Relaxed point defects in Sb2As2OS3Se2 (P21)

Each is one defect in a periodic cell, named by the atoms that it adds and removes. Nearby atoms may have rearranged, and its site needn't be the most stable one. Unless it was free, the lattice is the bulk crystal's, which may come from another functional.

One S vacancy (As12O6S17Sb12Se12, charge +2), loosely relaxed in r2SCAN+rVV10:
59
Lattice="0 -9.5698 0 -11.8762 0 0.0036 -0.3108 0 -12.783" pbc="T T T"
As -9.271 -6.349 -12.254
Sb -5.711 -6.436 -12.163
S -1.676 -0.801 -11.968
Se -4.817 -2.928 -11.893
O -10.19 -7.827 -11.802
S -4.841 -8.753 -11.698
Se -1.677 -6.849 -11.698
S -8.314 -0.98 -11.611
As -9.187 -2.997 -11.072
Sb -0.852 -3.053 -10.946
As -2.856 -8.673 -10.627
Sb -11.503 -7.83 -10.299
S -10.902 -5.557 -9.569
S -7.565 -3.716 -9.634
Se -10.832 -1.874 -9.604
O -2.207 -3.135 -9.498
Se -7.636 -7.53 -9.314
Sb -6.529 -1.541 -9.06
As -3.154 -1.712 -8.934
As -9.323 -6.292 -8.073
S -4.69 -8.301 -7.656
O -10.21 -7.777 -7.599
Se -4.756 -2.885 -7.565
S -1.555 -0.897 -7.52
Se -1.515 -6.672 -7.41
Sb -6.172 -6.397 -7.389
S -8.209 -0.992 -7.304
As -9.093 -3.002 -6.776
Sb -0.72 -3.091 -6.692
Sb -11.492 -7.83 -6.055
As -3.148 -7.801 -6.019
S -3.997 -5.79 -5.367
S -7.446 -3.756 -5.352
Se -7.425 -7.63 -5.26
Se -10.709 -1.884 -5.314
S -10.708 -5.595 -5.228
O -2.059 -3.143 -5.203
Sb -6.373 -1.592 -4.79
As -3.001 -1.687 -4.738
As -9.1 -6.322 -3.823
Sb -5.6 -6.345 -3.542
O -9.903 -7.848 -3.347
Se -4.593 -2.915 -3.306
S -1.419 -0.908 -3.265
Se -1.324 -6.786 -3.226
S -4.658 -8.598 -3.142
S -8.071 -1.017 -3.038
Sb -0.61 -3.124 -2.497
As -8.959 -3.046 -2.534
As -2.936 -7.952 -1.791
Sb -11.247 -7.892 -1.845
S -3.825 -5.912 -1.26
S -7.329 -3.769 -1.099
Se -10.615 -1.943 -1.089
S -10.487 -5.662 -1.044
O -1.953 -3.164 -0.98
Se -7.277 -7.597 -0.787
As -3.038 -1.796 -0.657
Sb -6.325 -1.573 -0.565

One S vacancy (As12O6S17Sb12Se12), loosely relaxed in r2SCAN+rVV10:
59
Lattice="0 -9.5698 0 -11.8762 0 0.0036 -0.3108 0 -12.783" pbc="T T T"
Sb -5.96 -6.46 -12.304
As -9.445 -6.436 -12.265
O -10.426 -7.856 -11.775
Se -4.747 -2.889 -11.83
S -1.569 -0.882 -11.767
S -4.917 -8.616 -11.738
S -8.26 -1.049 -11.588
Se -1.886 -6.542 -11.423
As -9.126 -3.061 -11.022
Sb -0.772 -3.093 -10.96
Sb -11.736 -7.784 -10.235
As -3.484 -7.893 -10.132
S -7.481 -3.78 -9.607
Se -10.745 -1.909 -9.58
Se -7.53 -7.668 -9.484
O -2.127 -3.148 -9.481
S -10.76 -5.63 -9.449
Sb -6.428 -1.603 -9.064
As -3.051 -1.67 -9
Sb -5.37 -6.541 -8.479
As -9.121 -6.432 -8.027
O -10.086 -7.894 -7.598
Se -4.63 -2.88 -7.588
S -1.456 -0.894 -7.537
Se -1.539 -6.743 -7.449
S -4.821 -8.622 -7.272
S -8.149 -1.045 -7.344
As -9.014 -3.063 -6.796
Sb -0.686 -3.101 -6.719
Sb -11.44 -7.888 -6.114
As -3.145 -7.85 -5.928
S -3.996 -5.815 -5.44
S -7.365 -3.763 -5.374
S -10.706 -5.675 -5.279
Se -10.642 -1.952 -5.333
Se -7.546 -7.592 -5.238
O -2.019 -3.115 -5.218
Sb -6.348 -1.571 -4.815
As -2.946 -1.651 -4.747
As -9.124 -6.428 -3.791
Sb -5.728 -6.339 -3.75
O -10.06 -7.893 -3.298
Se -4.544 -2.844 -3.33
S -1.364 -0.88 -3.269
S -4.73 -8.55 -3.183
Se -1.439 -6.712 -3.224
S -8.049 -1.044 -3.061
As -8.923 -3.06 -2.521
Sb -0.593 -3.092 -2.45
Sb -11.419 -7.875 -1.828
As -3.07 -7.845 -1.776
S -3.958 -5.838 -1.236
S -7.276 -3.785 -1.1
Se -10.552 -1.936 -1.072
S -10.689 -5.661 -0.979
Se -7.523 -7.634 -0.92
O -1.92 -3.116 -0.949
Sb -6.241 -1.607 -0.533
As -2.845 -1.658 -0.445

One S vacancy (As12O6S17Sb12Se12, charge +1, atomic moments summing to 0.5 μB), relaxed in r2SCAN+rVV10:
59
Lattice="0 -9.5698 0 -11.8762 0 0.0036 -0.3108 0 -12.783" pbc="T T T"
As -9.333 -6.415 -12.324
Sb -5.867 -6.413 -12.234
O -10.251 -7.893 -11.875
Se -1.677 -6.745 -11.761
Se -4.746 -2.885 -11.83
S -1.55 -0.915 -11.804
S -4.865 -8.59 -11.682
S -8.264 -1.037 -11.613
As -9.127 -3.055 -11.052
Sb -0.798 -3.122 -10.972
Sb -11.604 -7.906 -10.392
As -3.235 -7.879 -10.295
S -10.875 -5.663 -9.601
S -7.489 -3.761 -9.622
Se -10.762 -1.94 -9.604
O -2.146 -3.13 -9.484
Se -7.645 -7.612 -9.316
Sb -6.469 -1.58 -9.072
As -3.069 -1.657 -9.009
As -9.349 -6.378 -8.079
O -10.241 -7.86 -7.592
Se -4.658 -2.868 -7.609
S -1.484 -0.869 -7.542
S -4.787 -8.5 -7.405
Se -1.581 -6.694 -7.436
Sb -6.161 -6.469 -7.405
S -8.176 -1.024 -7.333
As -9.051 -3.035 -6.815
Sb -0.696 -3.078 -6.737
Sb -11.547 -7.869 -6.079
As -3.151 -7.819 -5.942
S -7.413 -3.784 -5.374
Se -7.46 -7.61 -5.278
S -4.013 -5.801 -5.344
S -10.763 -5.622 -5.271
Se -10.663 -1.924 -5.342
O -2.023 -3.129 -5.233
As -2.958 -1.677 -4.754
Sb -6.341 -1.617 -4.84
As -9.152 -6.309 -3.851
Sb -5.64 -6.312 -3.517
O -9.955 -7.843 -3.378
Se -4.557 -2.872 -3.321
S -1.38 -0.896 -3.275
S -4.697 -8.579 -3.155
Se -1.384 -6.758 -3.203
S -8.031 -1.04 -3.081
Sb -0.597 -3.107 -2.464
As -8.923 -3.046 -2.541
Sb -11.297 -7.906 -1.873
As -3.005 -7.916 -1.757
S -3.9 -5.866 -1.271
S -10.566 -5.669 -1.058
S -7.275 -3.783 -1.116
Se -10.552 -1.949 -1.087
O -1.927 -3.142 -0.967
Se -7.376 -7.617 -0.911
As -2.848 -1.681 -0.467
Sb -6.236 -1.607 -0.545

One S vacancy (As12O6S17Sb12Se12, charge -2), loosely relaxed in r2SCAN+rVV10:
59
Lattice="0 -9.5698 0 -11.8762 0 0.0036 -0.3108 0 -12.783" pbc="T T T"
As -9.307 -6.501 -12.361
O -10.389 -7.888 -11.935
Se -4.79 -2.889 -11.834
S -1.555 -0.978 -11.821
S -8.32 -1.083 -11.659
S -4.884 -8.717 -11.59
Se -1.654 -6.718 -11.637
Sb -6.014 -6.502 -11.636
Sb -0.812 -3.192 -10.955
As -9.133 -3.117 -11.043
Sb -11.536 -7.834 -10.307
As -3.137 -8.044 -10.232
Se -7.905 -7.827 -9.652
S -7.485 -3.746 -9.608
Se -10.783 -1.97 -9.62
S -10.807 -5.612 -9.496
O -2.173 -3.17 -9.474
Sb -6.508 -1.494 -9.103
Sb -4.431 -6.098 -9.035
As -3.051 -1.641 -9.028
As -9.098 -6.489 -8.111
S -4.942 -8.142 -7.613
Se -4.691 -2.703 -7.564
S -1.458 -0.893 -7.564
O -10.147 -7.855 -7.544
Se -1.571 -6.661 -7.436
S -8.216 -1.015 -7.349
As -9.026 -3.062 -6.788
Sb -0.707 -3.102 -6.713
As -3.304 -7.753 -6.076
Sb -11.467 -7.802 -6.035
S -7.355 -3.74 -5.394
S -4.048 -5.777 -5.283
Se -10.668 -1.942 -5.337
S -10.685 -5.636 -5.19
O -2.046 -3.085 -5.224
Se -7.52 -7.599 -5.137
Sb -6.387 -1.524 -4.819
As -2.947 -1.608 -4.719
As -9.127 -6.534 -3.666
Sb -5.731 -6.38 -3.553
O -10.176 -7.954 -3.321
Se -4.576 -2.815 -3.346
S -1.365 -0.909 -3.228
Se -1.506 -6.732 -3.071
S -8.096 -1.069 -3.064
S -4.713 -8.577 -3.04
Sb -0.617 -3.167 -2.474
As -8.932 -3.12 -2.548
Sb -11.437 -7.866 -1.739
As -3.131 -7.794 -1.55
S -7.284 -3.798 -1.125
Se -10.572 -1.998 -1.098
Se -7.54 -7.722 -0.995
S -10.624 -5.639 -1.037
O -1.954 -3.187 -0.979
S -4.052 -5.871 -0.906
Sb -6.27 -1.595 -0.573
As -2.863 -1.715 -0.478

One S vacancy (As12O6S17Sb12Se12, charge -1, atomic moments summing to 0.5 μB), loosely relaxed in r2SCAN+rVV10:
59
Lattice="0 -9.5698 0 -11.8762 0 0.0036 -0.3108 0 -12.783" pbc="T T T"
As -9.4 -6.435 -12.252
Sb -5.944 -6.404 -12.175
O -10.379 -7.857 -11.773
Se -4.746 -2.889 -11.827
S -1.531 -0.942 -11.758
S -4.872 -8.629 -11.743
S -8.255 -1.047 -11.586
Se -1.808 -6.623 -11.505
As -9.108 -3.068 -11.024
Sb -0.746 -3.164 -10.95
As -3.361 -8.01 -10.172
Sb -11.705 -7.791 -10.247
S -7.47 -3.761 -9.598
Se -10.738 -1.928 -9.584
Se -7.628 -7.629 -9.457
O -2.112 -3.186 -9.48
S -10.801 -5.616 -9.448
Sb -6.411 -1.571 -9.069
As -3.03 -1.689 -9.025
Sb -5.328 -6.485 -8.77
As -9.175 -6.437 -7.994
Se -4.625 -2.864 -7.591
S -1.44 -0.904 -7.561
O -10.169 -7.88 -7.545
Se -1.596 -6.73 -7.464
S -4.87 -8.562 -7.389
S -8.145 -1.034 -7.353
As -9.008 -3.056 -6.802
Sb -0.68 -3.108 -6.724
Sb -11.53 -7.855 -6.065
As -3.237 -7.844 -5.995
S -4.049 -5.818 -5.413
S -7.356 -3.75 -5.387
Se -10.643 -1.941 -5.345
Se -7.568 -7.586 -5.225
S -10.737 -5.659 -5.233
O -2.013 -3.111 -5.225
Sb -6.34 -1.553 -4.832
As -2.94 -1.646 -4.749
As -9.141 -6.444 -3.767
Sb -5.751 -6.35 -3.712
O -10.085 -7.899 -3.271
Se -4.544 -2.837 -3.338
S -1.362 -0.889 -3.263
Se -1.459 -6.719 -3.205
S -4.736 -8.551 -3.141
S -8.045 -1.034 -3.084
As -8.912 -3.049 -2.53
Sb -0.584 -3.103 -2.449
Sb -11.433 -7.845 -1.786
As -3.079 -7.841 -1.722
S -3.963 -5.838 -1.177
S -7.271 -3.771 -1.104
Se -10.545 -1.934 -1.076
S -10.654 -5.641 -0.971
O -1.913 -3.138 -0.954
Se -7.495 -7.651 -0.866
Sb -6.233 -1.591 -0.531
As -2.821 -1.668 -0.433

One S vacancy (As12O6S17Sb12Se12, charge +2), loosely relaxed in HSE06:
59
Lattice="0 -9.5698 0 -11.8762 0 0.0036 -0.3108 0 -12.783" pbc="T T T"
As -9.248 -6.35 -12.275
Sb -5.663 -6.47 -12.188
Se -4.845 -2.914 -11.907
S -1.716 -0.822 -11.944
O -10.168 -7.814 -11.809
S -4.81 -8.754 -11.716
Se -1.646 -6.885 -11.716
S -8.313 -1.006 -11.611
As -9.203 -2.995 -11.066
Sb -0.862 -3.038 -10.931
As -2.832 -8.685 -10.648
Sb -11.481 -7.825 -10.329
S -10.88 -5.59 -9.582
S -7.592 -3.706 -9.633
Se -10.848 -1.885 -9.617
O -2.214 -3.122 -9.504
Se -7.633 -7.525 -9.268
Sb -6.548 -1.578 -9.034
As -3.166 -1.716 -8.926
As -9.33 -6.292 -8.066
S -4.681 -8.264 -7.662
O -10.219 -7.762 -7.579
Se -4.769 -2.876 -7.582
S -1.583 -0.915 -7.514
Se -1.515 -6.679 -7.405
Sb -6.181 -6.407 -7.39
S -8.207 -1.011 -7.305
As -9.099 -2.999 -6.776
Sb -0.727 -3.069 -6.679
Sb -11.502 -7.807 -6.06
As -3.148 -7.789 -6.034
Se -7.394 -7.608 -5.252
S -3.997 -5.808 -5.35
S -7.476 -3.744 -5.346
Se -10.712 -1.895 -5.334
S -10.691 -5.61 -5.24
O -2.063 -3.124 -5.212
Sb -6.39 -1.623 -4.766
As -3.01 -1.689 -4.724
As -9.088 -6.316 -3.841
Sb -5.587 -6.364 -3.559
O -9.899 -7.827 -3.362
Se -4.606 -2.901 -3.32
S -1.442 -0.925 -3.253
S -4.622 -8.576 -3.163
Se -1.314 -6.793 -3.205
S -8.077 -1.044 -3.053
Sb -0.627 -3.099 -2.465
As -8.973 -3.043 -2.521
Sb -11.226 -7.871 -1.866
As -2.924 -7.949 -1.789
S -3.803 -5.927 -1.251
S -10.452 -5.676 -1.063
S -7.358 -3.743 -1.083
Se -10.624 -1.945 -1.103
O -1.961 -3.127 -0.964
Se -7.243 -7.57 -0.763
As -3.056 -1.774 -0.636
Sb -6.343 -1.584 -0.549

One S vacancy (As12O6S17Sb12Se12, charge +1, atomic moments summing to 0.5 μB), relaxed in HSE06:
59
Lattice="0 -9.5698 0 -11.8762 0 0.0036 -0.3108 0 -12.783" pbc="T T T"
As -9.315 -6.406 -12.343
Sb -5.861 -6.409 -12.261
O -10.239 -7.869 -11.883
Se -1.652 -6.761 -11.767
Se -4.761 -2.869 -11.847
S -1.572 -0.933 -11.786
S -4.836 -8.546 -11.696
S -8.259 -1.063 -11.615
As -9.135 -3.054 -11.043
Sb -0.805 -3.104 -10.953
Sb -11.583 -7.885 -10.417
As -3.213 -7.851 -10.312
S -10.852 -5.685 -9.6
S -7.51 -3.751 -9.616
Se -10.769 -1.952 -9.619
O -2.152 -3.12 -9.488
Se -7.633 -7.602 -9.262
Sb -6.474 -1.613 -9.05
As -3.079 -1.664 -9.003
As -9.351 -6.388 -8.071
O -10.253 -7.851 -7.571
Se -4.668 -2.857 -7.614
S -1.509 -0.891 -7.537
S -4.779 -8.458 -7.41
Se -1.586 -6.702 -7.419
Sb -6.18 -6.485 -7.39
S -8.167 -1.055 -7.339
As -9.061 -3.038 -6.809
Sb -0.7 -3.06 -6.725
Sb -11.559 -7.849 -6.081
As -3.158 -7.808 -5.946
S -7.437 -3.778 -5.374
Se -10.67 -1.935 -5.361
Se -7.443 -7.596 -5.252
S -4.011 -5.81 -5.333
S -10.743 -5.64 -5.285
O -2.027 -3.116 -5.245
Sb -6.355 -1.65 -4.822
As -2.964 -1.682 -4.743
As -9.143 -6.311 -3.865
Sb -5.619 -6.339 -3.548
O -9.958 -7.828 -3.392
Se -4.572 -2.867 -3.344
S -1.404 -0.917 -3.265
S -4.679 -8.567 -3.159
Se -1.377 -6.767 -3.191
S -8.025 -1.068 -3.088
As -8.928 -3.05 -2.538
Sb -0.604 -3.088 -2.444
Sb -11.286 -7.888 -1.896
As -2.997 -7.908 -1.767
S -3.903 -5.885 -1.273
S -10.534 -5.689 -1.084
S -7.295 -3.758 -1.107
Se -10.555 -1.96 -1.102
O -1.931 -3.122 -0.965
Se -7.355 -7.608 -0.904
As -2.854 -1.675 -0.452
Sb -6.246 -1.624 -0.52

One S vacancy (As12O6S17Sb12Se12), loosely relaxed in HSE06:
59
Lattice="0 -9.5698 0 -11.8762 0 0.0036 -0.3108 0 -12.783" pbc="T T T"
Sb -5.955 -6.467 -12.321
As -9.449 -6.426 -12.276
O -10.435 -7.831 -11.774
Se -4.765 -2.868 -11.845
S -1.586 -0.906 -11.752
S -4.906 -8.594 -11.737
S -8.257 -1.063 -11.585
Se -1.878 -6.551 -11.389
As -9.131 -3.055 -11.019
Sb -0.782 -3.081 -10.943
Sb -11.728 -7.77 -10.244
As -3.472 -7.905 -10.133
S -7.494 -3.765 -9.609
Se -10.751 -1.927 -9.591
Se -7.509 -7.663 -9.476
S -10.74 -5.651 -9.459
O -2.131 -3.135 -9.482
As -3.057 -1.672 -8.989
Sb -6.442 -1.623 -9.039
Sb -5.337 -6.564 -8.525
As -9.112 -6.434 -8.042
O -10.074 -7.882 -7.591
Se -4.645 -2.868 -7.593
S -1.469 -0.913 -7.532
Se -1.531 -6.754 -7.432
S -4.798 -8.607 -7.287
S -8.147 -1.067 -7.343
As -9.016 -3.063 -6.786
Sb -0.691 -3.085 -6.707
Sb -11.429 -7.872 -6.133
As -3.139 -7.849 -5.935
S -4.003 -5.837 -5.445
S -7.383 -3.745 -5.357
Se -10.648 -1.956 -5.354
S -10.689 -5.692 -5.29
Se -7.537 -7.583 -5.223
O -2.023 -3.099 -5.228
Sb -6.362 -1.589 -4.787
As -2.954 -1.653 -4.736
As -9.121 -6.433 -3.805
Sb -5.719 -6.357 -3.779
O -10.06 -7.88 -3.298
Se -4.559 -2.84 -3.348
S -1.382 -0.902 -3.26
S -4.716 -8.529 -3.19
Se -1.439 -6.716 -3.211
S -8.046 -1.06 -3.059
As -8.921 -3.056 -2.518
Sb -0.602 -3.077 -2.429
Sb -11.413 -7.85 -1.847
As -3.067 -7.84 -1.786
S -3.963 -5.856 -1.229
S -7.29 -3.766 -1.09
Se -10.552 -1.946 -1.091
S -10.662 -5.669 -1.003
Se -7.522 -7.616 -0.898
O -1.921 -3.101 -0.943
Sb -6.257 -1.62 -0.508
As -2.85 -1.656 -0.434

One S vacancy (As12O6S17Sb12Se12, charge -1, atomic moments summing to 0.5 μB), relaxed in HSE06:
59
Lattice="0 -9.5698 0 -11.8762 0 0.0036 -0.3108 0 -12.783" pbc="T T T"
Sb -5.938 -6.454 -12.189
As -9.399 -6.421 -12.25
S -4.836 -8.621 -11.757
O -10.38 -7.832 -11.766
Se -4.767 -2.867 -11.845
S -1.552 -0.969 -11.738
S -8.254 -1.061 -11.582
Se -1.776 -6.644 -11.511
As -9.114 -3.064 -11.017
Sb -0.761 -3.155 -10.929
Sb -11.688 -7.778 -10.25
As -3.341 -7.979 -10.182
S -7.478 -3.751 -9.6
Se -10.745 -1.945 -9.594
Se -7.63 -7.61 -9.459
S -10.803 -5.63 -9.454
O -2.12 -3.176 -9.477
As -3.04 -1.691 -9.013
Sb -6.429 -1.593 -9.039
Sb -5.294 -6.499 -8.82
As -9.193 -6.44 -8.009
Se -4.641 -2.854 -7.596
S -1.454 -0.926 -7.558
O -10.173 -7.871 -7.521
Se -1.588 -6.739 -7.458
S -4.842 -8.535 -7.444
S -8.144 -1.049 -7.349
As -9.007 -3.053 -6.794
Sb -0.685 -3.09 -6.711
Sb -11.534 -7.835 -6.07
As -3.238 -7.837 -6.026
S -4.058 -5.837 -5.429
S -7.374 -3.734 -5.366
Se -10.646 -1.94 -5.371
Se -7.559 -7.586 -5.186
S -10.727 -5.669 -5.237
O -2.018 -3.096 -5.234
Sb -6.356 -1.574 -4.804
As -2.946 -1.645 -4.739
As -9.143 -6.443 -3.775
Sb -5.736 -6.365 -3.741
Se -4.56 -2.834 -3.36
O -10.084 -7.886 -3.271
S -1.376 -0.914 -3.254
Se -1.45 -6.724 -3.192
S -4.722 -8.527 -3.135
S -8.04 -1.048 -3.075
As -8.908 -3.047 -2.523
Sb -0.595 -3.093 -2.43
Sb -11.422 -7.823 -1.8
As -3.069 -7.834 -1.726
S -3.963 -5.863 -1.145
S -7.28 -3.754 -1.096
Se -10.548 -1.949 -1.096
S -10.617 -5.652 -0.994
O -1.918 -3.126 -0.951
Se -7.486 -7.63 -0.842
Sb -6.25 -1.604 -0.503
As -2.827 -1.669 -0.424

One S vacancy (As12O6S17Sb12Se12, charge -2), loosely relaxed in HSE06:
59
Lattice="0 -9.5698 0 -11.8762 0 0.0036 -0.3108 0 -12.783" pbc="T T T"
As -9.298 -6.504 -12.351
O -10.387 -7.879 -11.946
Se -4.812 -2.884 -11.844
S -1.573 -1.011 -11.802
Se -1.631 -6.749 -11.661
Sb -6.003 -6.536 -11.657
S -8.324 -1.104 -11.651
S -4.865 -8.715 -11.574
As -9.135 -3.123 -11.048
Sb -0.822 -3.187 -10.939
As -3.111 -8.058 -10.257
Sb -11.53 -7.829 -10.336
Se -7.961 -7.838 -9.703
S -7.494 -3.717 -9.607
Se -10.786 -1.997 -9.639
S -10.806 -5.637 -9.522
O -2.178 -3.159 -9.479
Sb -4.381 -6.108 -9.098
Sb -6.521 -1.5 -9.084
As -3.062 -1.646 -9.026
As -9.118 -6.493 -8.159
S -4.903 -8.066 -7.673
Se -4.707 -2.689 -7.585
S -1.478 -0.91 -7.565
O -10.161 -7.836 -7.543
Se -1.57 -6.669 -7.417
S -8.218 -1.038 -7.354
As -9.037 -3.064 -6.795
Sb -0.722 -3.083 -6.707
As -3.308 -7.749 -6.088
Sb -11.459 -7.782 -6.046
S -7.383 -3.703 -5.38
Se -10.674 -1.955 -5.361
S -4.07 -5.794 -5.304
S -10.65 -5.652 -5.192
O -2.054 -3.068 -5.234
Se -7.508 -7.584 -5.104
Sb -6.395 -1.537 -4.783
As -2.954 -1.606 -4.708
As -9.12 -6.511 -3.667
Sb -5.722 -6.4 -3.581
Se -4.586 -2.804 -3.358
O -10.158 -7.92 -3.289
S -1.377 -0.939 -3.213
S -8.096 -1.078 -3.061
S -4.691 -8.541 -3.028
Se -1.513 -6.729 -3.039
As -8.928 -3.103 -2.519
Sb -0.621 -3.153 -2.442
Sb -11.43 -7.834 -1.741
As -3.12 -7.808 -1.525
S -7.283 -3.784 -1.118
Se -10.58 -2.015 -1.097
Se -7.488 -7.688 -0.951
S -10.591 -5.647 -1.031
O -1.961 -3.18 -0.973
S -4.046 -5.91 -0.861
As -2.874 -1.726 -0.456
Sb -6.289 -1.608 -0.544
